Relaxed structures from a DFT study of the etch step (*Ge)2(*GeH)Ge(SH) + HF(g) + HF(g) → (*Ge)2(*GeH)GeF + HF(g) + H2S(g) (HF replacing SH, with a second HF as the proton's relay) on Ge(100)-(2×1), with one SH and one H on each dimer, and every SH on the same side of the row

They can include metastable forms and reference structures, such as a clean host or a free molecule. Learned potentials proposed many of the starting structures, and made any amorphous part.

A slab (F2Ge56H26S4), relaxed in r2SCAN+rVV10 with the first 32 atoms held:
88
Lattice="11.3135 0 0 0 11.3135 0 0 0 27.5" pbc="T T F"
H 3.677 0.849 6.008
H 9.332 0.846 6.002
H 4.809 1.98 6.006
H 10.468 1.982 6.001
H 0.847 3.673 6.001
H 6.505 3.678 6.008
H 1.982 4.81 6.002
H 7.637 4.81 6.006
H 3.674 6.501 6
H 9.333 6.506 6.008
H 4.812 7.637 6.001
H 10.465 7.64 6.005
H 0.85 9.334 6.009
H 6.503 9.33 6.001
H 1.98 10.467 6.006
H 7.641 10.466 6
Ge 2.828 0 6.938
Ge 8.485 0 6.938
Ge 0 2.828 6.938
Ge 5.657 2.828 6.938
Ge 2.828 5.657 6.938
Ge 8.485 5.657 6.938
Ge 0 8.485 6.938
Ge 5.657 8.485 6.938
Ge 1.414 1.414 8.353
Ge 7.071 1.414 8.353
Ge 4.243 4.243 8.353
Ge 9.899 4.243 8.353
Ge 1.414 7.071 8.353
Ge 7.071 7.071 8.353
Ge 4.243 9.899 8.353
Ge 9.899 9.899 8.353
Ge 11.292 0.024 9.761
Ge 8.51 2.804 9.756
Ge 2.804 2.85 9.762
Ge 0.021 5.635 9.757
Ge 5.637 5.679 9.759
Ge 2.848 8.467 9.758
Ge 8.463 8.506 9.762
Ge 5.676 11.293 9.757
Ge 4.239 1.41 11.086
Ge 7.078 4.241 11.081
Ge 9.903 7.069 11.089
Ge 1.415 9.903 11.089
Ge 4.242 7.074 11.249
Ge 9.9 1.416 11.258
Ge 1.407 4.242 11.256
Ge 7.068 9.903 11.252
Ge 5.666 2.821 12.437
Ge 8.502 5.64 12.454
Ge 0.004 8.485 12.452
Ge 2.832 11.309 12.462
Ge 8.478 0.007 12.713
Ge 11.307 2.831 12.727
Ge 2.82 5.667 12.703
Ge 5.647 8.494 12.71
Ge 1.488 1.334 14.012
Ge 6.992 1.504 14.011
Ge 4.313 4.158 13.969
Ge 9.817 4.317 14.044
Ge 7.159 6.999 13.974
Ge 1.341 7.159 14.011
Ge 9.972 9.824 13.996
Ge 4.157 9.973 14.027
Ge 6.18 5.131 15.216
Ge 5.145 0.517 15.272
Ge 3.382 2.288 15.255
Ge 7.957 3.342 15.307
Ge 10.816 6.174 15.285
Ge 9.034 7.938 15.258
Ge 2.295 9.012 15.292
Ge 0.515 10.79 15.277
H 5.505 0.174 16.725
H 8.295 2.925 16.739
H 11.218 5.846 16.726
H 2.661 8.634 16.734
H 2.115 3.762 17.15
S 5.359 5.899 17.208
S 11.228 0.189 17.307
H 6.284 6.881 17.325
S 8.457 8.58 17.344
S 3.017 2.797 17.408
H 10.401 10.456 17.525
F 8.971 5.311 17.923
H 8.795 7.393 17.89
H 6.332 4.667 18.422
H 8.29 4.823 18.375
F 6.987 4.161 18.934

A slab (F2Ge56H26S4), relaxed in r2SCAN+rVV10 with the first 32 atoms held:
88
Lattice="11.3135 0 0 0 11.3135 0 0 0 27.5" pbc="T T F"
H 3.677 0.849 6.008
H 9.332 0.846 6.002
H 4.809 1.98 6.006
H 10.468 1.982 6.001
H 0.847 3.673 6.001
H 6.505 3.678 6.008
H 1.982 4.81 6.002
H 7.637 4.81 6.006
H 3.674 6.501 6
H 9.333 6.506 6.008
H 4.812 7.637 6.001
H 10.465 7.64 6.005
H 0.85 9.334 6.009
H 6.503 9.33 6.001
H 1.98 10.467 6.006
H 7.641 10.466 6
Ge 2.828 0 6.938
Ge 8.485 0 6.938
Ge 0 2.828 6.938
Ge 5.657 2.828 6.938
Ge 2.828 5.657 6.938
Ge 8.485 5.657 6.938
Ge 0 8.485 6.938
Ge 5.657 8.485 6.938
Ge 1.414 1.414 8.353
Ge 7.071 1.414 8.353
Ge 4.243 4.243 8.353
Ge 9.899 4.243 8.353
Ge 1.414 7.071 8.353
Ge 7.071 7.071 8.353
Ge 4.243 9.899 8.353
Ge 9.899 9.899 8.353
Ge 11.289 0.023 9.76
Ge 8.507 2.806 9.757
Ge 2.809 2.85 9.764
Ge 0.025 5.633 9.756
Ge 5.635 5.675 9.76
Ge 2.849 8.463 9.756
Ge 8.462 8.511 9.761
Ge 5.675 11.297 9.758
Ge 4.246 1.416 11.097
Ge 7.067 4.233 11.088
Ge 9.906 7.072 11.078
Ge 1.415 9.9 11.081
Ge 4.238 7.067 11.25
Ge 9.897 1.417 11.255
Ge 1.414 4.244 11.257
Ge 7.067 9.909 11.252
Ge 8.499 5.646 12.433
Ge 0.011 8.476 12.447
Ge 2.827 11.308 12.45
Ge 5.669 2.818 12.474
Ge 8.471 0.017 12.718
Ge 11.312 2.83 12.714
Ge 2.827 5.658 12.72
Ge 5.639 8.498 12.698
Ge 1.494 1.337 13.997
Ge 4.309 4.15 14.013
Ge 9.81 4.315 14.011
Ge 7.151 7.002 13.953
Ge 1.347 7.161 14.022
Ge 9.981 9.832 13.973
Ge 4.152 9.977 14.011
Ge 6.988 1.491 14.059
Ge 6.195 5.143 15.223
Ge 9.037 7.939 15.214
Ge 5.129 0.492 15.3
Ge 3.358 2.271 15.286
Ge 7.972 3.356 15.314
Ge 10.803 6.166 15.261
Ge 2.296 9.025 15.292
Ge 0.51 10.798 15.266
H 5.468 0.054 16.726
H 8.394 3.033 16.749
H 11.119 5.837 16.729
H 2.666 8.651 16.734
S 5.456 5.989 17.22
S 11.16 0.171 17.289
S 2.618 2.797 17.325
H 6.413 6.947 17.28
S 8.426 8.525 17.327
H 10.171 10.566 17.368
F 5.935 2.332 17.794
H 3.851 2.741 17.868
H 9.272 7.673 17.932
H 6.398 2.966 18.33
H 6.491 4.882 18.463
F 6.99 4.237 19.002

A slab (F2Ge56H26S4), relaxed in r2SCAN+rVV10 with the first 32 atoms held:
88
Lattice="11.3135 0 0 0 11.3135 0 0 0 27.5" pbc="T T F"
H 3.677 0.849 6.008
H 9.332 0.846 6.002
H 4.809 1.98 6.006
H 10.468 1.982 6.001
H 0.847 3.673 6.001
H 6.505 3.678 6.008
H 1.982 4.81 6.002
H 7.637 4.81 6.006
H 3.674 6.501 6
H 9.333 6.506 6.008
H 4.812 7.637 6.001
H 10.465 7.64 6.005
H 0.85 9.334 6.009
H 6.503 9.33 6.001
H 1.98 10.467 6.006
H 7.641 10.466 6
Ge 2.828 0 6.938
Ge 8.485 0 6.938
Ge 0 2.828 6.938
Ge 5.657 2.828 6.938
Ge 2.828 5.657 6.938
Ge 8.485 5.657 6.938
Ge 0 8.485 6.938
Ge 5.657 8.485 6.938
Ge 1.414 1.414 8.353
Ge 7.071 1.414 8.353
Ge 4.243 4.243 8.353
Ge 9.899 4.243 8.353
Ge 1.414 7.071 8.353
Ge 7.071 7.071 8.353
Ge 4.243 9.899 8.353
Ge 9.899 9.899 8.353
Ge 11.29 0.026 9.759
Ge 8.506 2.809 9.758
Ge 2.803 2.851 9.76
Ge 0.017 5.637 9.758
Ge 5.641 5.678 9.761
Ge 2.853 8.462 9.755
Ge 8.463 8.504 9.764
Ge 5.68 11.289 9.756
Ge 4.243 1.41 11.078
Ge 7.08 4.247 11.093
Ge 9.895 7.065 11.096
Ge 1.417 9.899 11.075
Ge 4.251 7.075 11.25
Ge 9.894 1.418 11.255
Ge 1.403 4.244 11.252
Ge 7.068 9.898 11.256
Ge 5.665 2.817 12.439
Ge 0.008 8.485 12.438
Ge 2.84 11.3 12.441
Ge 8.498 5.643 12.482
Ge 8.474 0.007 12.712
Ge 11.293 2.841 12.719
Ge 2.819 5.671 12.692
Ge 5.66 8.486 12.724
Ge 1.484 1.331 13.963
Ge 6.993 1.507 14.018
Ge 4.312 4.168 13.96
Ge 7.165 7.002 14.025
Ge 1.34 7.159 13.994
Ge 9.976 9.822 13.983
Ge 4.163 9.977 14.021
Ge 9.825 4.324 14.068
Ge 3.349 2.299 15.218
Ge 6.172 5.118 15.24
Ge 0.532 10.788 15.239
Ge 5.131 0.532 15.272
Ge 7.958 3.341 15.325
Ge 10.839 6.183 15.298
Ge 9.061 7.952 15.28
Ge 2.302 9.006 15.274
H 5.475 0.191 16.732
H 11.305 5.859 16.716
H 2.652 8.644 16.724
H 8.27 2.912 16.761
H 8.226 9.837 17.02
S 2.707 3.061 17.238
S 5.318 5.872 17.226
S 11.297 0.22 17.283
H 4.491 4.814 17.393
F 8.889 5.51 17.422
S 8.551 8.582 17.382
H 10.739 10.366 17.667
H 2.46 1.851 17.776
H 8.374 5.217 18.169
H 6.547 5.159 18.596
F 7.261 4.821 19.165

A slab (F2Ge56H26S4), relaxed in r2SCAN+rVV10 with the first 32 atoms held:
88
Lattice="11.3135 0 0 0 11.3135 0 0 0 27.5" pbc="T T F"
H 3.677 0.849 6.008
H 9.332 0.846 6.002
H 4.809 1.98 6.006
H 10.468 1.982 6.001
H 0.847 3.673 6.001
H 6.505 3.678 6.008
H 1.982 4.81 6.002
H 7.637 4.81 6.006
H 3.674 6.501 6
H 9.333 6.506 6.008
H 4.812 7.637 6.001
H 10.465 7.64 6.005
H 0.85 9.334 6.009
H 6.503 9.33 6.001
H 1.98 10.467 6.006
H 7.641 10.466 6
Ge 2.828 0 6.938
Ge 8.485 0 6.938
Ge 0 2.828 6.938
Ge 5.657 2.828 6.938
Ge 2.828 5.657 6.938
Ge 8.485 5.657 6.938
Ge 0 8.485 6.938
Ge 5.657 8.485 6.938
Ge 1.414 1.414 8.353
Ge 7.071 1.414 8.353
Ge 4.243 4.243 8.353
Ge 9.899 4.243 8.353
Ge 1.414 7.071 8.353
Ge 7.071 7.071 8.353
Ge 4.243 9.899 8.353
Ge 9.899 9.899 8.353
Ge 11.29 0.025 9.759
Ge 8.506 2.808 9.757
Ge 2.804 2.851 9.76
Ge 0.017 5.638 9.758
Ge 5.639 5.678 9.762
Ge 2.852 8.463 9.754
Ge 8.463 8.505 9.764
Ge 5.68 11.289 9.755
Ge 4.244 1.411 11.079
Ge 7.08 4.247 11.092
Ge 9.896 7.067 11.096
Ge 1.416 9.898 11.076
Ge 9.893 1.417 11.253
Ge 1.406 4.245 11.251
Ge 4.25 7.077 11.251
Ge 7.067 9.898 11.256
Ge 5.668 2.817 12.44
Ge 0.007 8.486 12.443
Ge 2.841 11.298 12.44
Ge 8.497 5.646 12.478
Ge 8.474 0.005 12.713
Ge 11.297 2.838 12.713
Ge 2.82 5.673 12.695
Ge 5.656 8.489 12.726
Ge 1.485 1.328 13.959
Ge 6.99 1.501 14.02
Ge 4.311 4.165 13.96
Ge 7.163 7.003 14.021
Ge 1.34 7.16 14.001
Ge 9.972 9.821 13.987
Ge 4.161 9.98 14.026
Ge 9.827 4.32 14.056
Ge 3.346 2.298 15.217
Ge 6.18 5.111 15.234
Ge 0.525 10.795 15.242
Ge 5.131 0.531 15.284
Ge 7.966 3.335 15.313
Ge 10.835 6.175 15.294
Ge 9.06 7.947 15.278
Ge 2.296 9.014 15.28
H 5.478 0.188 16.74
H 11.273 5.852 16.722
H 2.649 8.649 16.729
H 8.284 2.927 16.753
S 2.695 3.103 17.218
S 11.279 0.268 17.264
S 5.396 5.832 17.262
S 8.567 8.666 17.345
H 4.488 4.834 17.384
H 10.631 10.456 17.634
H 2.451 1.906 17.785
F 9.082 5.366 17.828
H 8.71 7.439 17.886
H 8.446 4.917 18.376
H 6.537 4.836 18.52
F 7.183 4.361 19.075

A slab (FGe56H23S3), relaxed in r2SCAN+rVV10 with the first 32 atoms held:
83
Lattice="11.3135 0 0 0 11.3135 0 0 0 27.5" pbc="T T F"
H 3.677 0.849 6.008
H 9.332 0.846 6.002
H 4.809 1.98 6.006
H 10.468 1.982 6.001
H 0.847 3.673 6.001
H 6.505 3.678 6.008
H 1.982 4.81 6.002
H 7.637 4.81 6.006
H 3.674 6.501 6
H 9.333 6.506 6.008
H 4.812 7.637 6.001
H 10.465 7.64 6.005
H 0.85 9.334 6.009
H 6.503 9.33 6.001
H 1.98 10.467 6.006
H 7.641 10.466 6
Ge 2.828 0 6.938
Ge 8.485 0 6.938
Ge 0 2.828 6.938
Ge 5.657 2.828 6.938
Ge 2.828 5.657 6.938
Ge 8.485 5.657 6.938
Ge 0 8.485 6.938
Ge 5.657 8.485 6.938
Ge 1.414 1.414 8.353
Ge 7.071 1.414 8.353
Ge 4.243 4.243 8.353
Ge 9.899 4.243 8.353
Ge 1.414 7.071 8.353
Ge 7.071 7.071 8.353
Ge 4.243 9.899 8.353
Ge 9.899 9.899 8.353
Ge 11.292 0.022 9.762
Ge 2.808 2.85 9.762
Ge 8.507 2.803 9.757
Ge 0.025 5.634 9.756
Ge 5.634 5.678 9.761
Ge 2.847 8.464 9.757
Ge 8.463 8.508 9.759
Ge 5.674 11.299 9.76
Ge 4.242 1.419 11.1
Ge 7.069 4.235 11.083
Ge 9.905 7.071 11.081
Ge 1.416 9.9 11.09
Ge 7.068 9.906 11.246
Ge 9.9 1.415 11.256
Ge 1.414 4.241 11.255
Ge 4.235 7.07 11.251
Ge 8.5 5.64 12.435
Ge 5.66 2.834 12.471
Ge 0.006 8.479 12.453
Ge 2.833 11.307 12.461
Ge 8.477 0.005 12.711
Ge 0.003 2.828 12.717
Ge 2.82 5.661 12.718
Ge 5.644 8.498 12.696
Ge 7.152 7.003 13.946
Ge 1.492 1.332 14.009
Ge 6.995 1.49 14.024
Ge 4.299 4.166 14.027
Ge 9.828 4.321 14.015
Ge 1.333 7.154 14.023
Ge 9.979 9.829 13.99
Ge 4.161 9.972 14.024
Ge 6.233 5.117 15.203
Ge 8.993 7.962 15.231
Ge 5.147 0.506 15.286
Ge 3.373 2.269 15.28
Ge 7.99 3.331 15.286
Ge 10.778 6.19 15.279
Ge 2.301 9.008 15.29
Ge 0.523 10.785 15.274
H 5.502 0.151 16.736
H 8.341 2.993 16.739
H 11.136 5.825 16.729
H 2.671 8.633 16.732
F 5.901 5.659 16.848
H 1.995 3.628 17.169
S 8.294 8.676 17.238
S 11.243 0.158 17.319
S 2.935 2.7 17.43
H 7.606 7.552 17.522
H 10.481 10.389 17.571

A slab (FGe56H23S3), relaxed in r2SCAN+rVV10 with the first 32 atoms held:
83
Lattice="11.3135 0 0 0 11.3135 0 0 0 27.5" pbc="T T F"
H 3.677 0.849 6.008
H 9.332 0.846 6.002
H 4.809 1.98 6.006
H 10.468 1.982 6.001
H 0.847 3.673 6.001
H 6.505 3.678 6.008
H 1.982 4.81 6.002
H 7.637 4.81 6.006
H 3.674 6.501 6
H 9.333 6.506 6.008
H 4.812 7.637 6.001
H 10.465 7.64 6.005
H 0.85 9.334 6.009
H 6.503 9.33 6.001
H 1.98 10.467 6.006
H 7.641 10.466 6
Ge 2.828 0 6.938
Ge 8.485 0 6.938
Ge 0 2.828 6.938
Ge 5.657 2.828 6.938
Ge 2.828 5.657 6.938
Ge 8.485 5.657 6.938
Ge 0 8.485 6.938
Ge 5.657 8.485 6.938
Ge 1.414 1.414 8.353
Ge 7.071 1.414 8.353
Ge 4.243 4.243 8.353
Ge 9.899 4.243 8.353
Ge 1.414 7.071 8.353
Ge 7.071 7.071 8.353
Ge 4.243 9.899 8.353
Ge 9.899 9.899 8.353
Ge 11.293 0.021 9.762
Ge 8.509 2.806 9.757
Ge 2.807 2.85 9.76
Ge 0.019 5.636 9.756
Ge 5.635 5.679 9.761
Ge 2.847 8.467 9.758
Ge 8.463 8.506 9.76
Ge 5.677 11.293 9.755
Ge 4.243 1.412 11.086
Ge 7.076 4.241 11.084
Ge 9.9 7.07 11.088
Ge 1.417 9.901 11.094
Ge 1.41 4.244 11.249
Ge 7.067 9.901 11.248
Ge 9.899 1.415 11.255
Ge 4.238 7.075 11.25
Ge 5.673 2.815 12.446
Ge 8.492 5.648 12.455
Ge 0.011 8.473 12.455
Ge 2.838 11.311 12.461
Ge 8.477 0.002 12.707
Ge 0 2.834 12.713
Ge 2.816 5.666 12.705
Ge 5.644 8.498 12.706
Ge 1.495 1.342 14.001
Ge 6.99 1.479 14.021
Ge 4.304 4.155 13.969
Ge 9.83 4.322 14.021
Ge 7.148 7.013 13.986
Ge 1.337 7.149 14.029
Ge 9.978 9.825 13.983
Ge 4.165 9.982 14.03
Ge 6.215 5.088 15.183
Ge 9.019 7.961 15.246
Ge 5.131 0.526 15.296
Ge 3.359 2.309 15.266
Ge 7.988 3.323 15.277
Ge 10.791 6.179 15.292
Ge 2.301 9.014 15.287
Ge 0.525 10.79 15.253
H 5.497 0.17 16.742
H 8.317 2.995 16.738
H 11.136 5.824 16.745
H 2.65 8.665 16.74
F 5.759 5.502 16.842
S 11.281 0.215 17.289
S 2.714 3.013 17.292
S 8.41 8.711 17.273
H 3.707 3.918 17.394
H 7.838 7.555 17.658
H 10.707 10.373 17.679
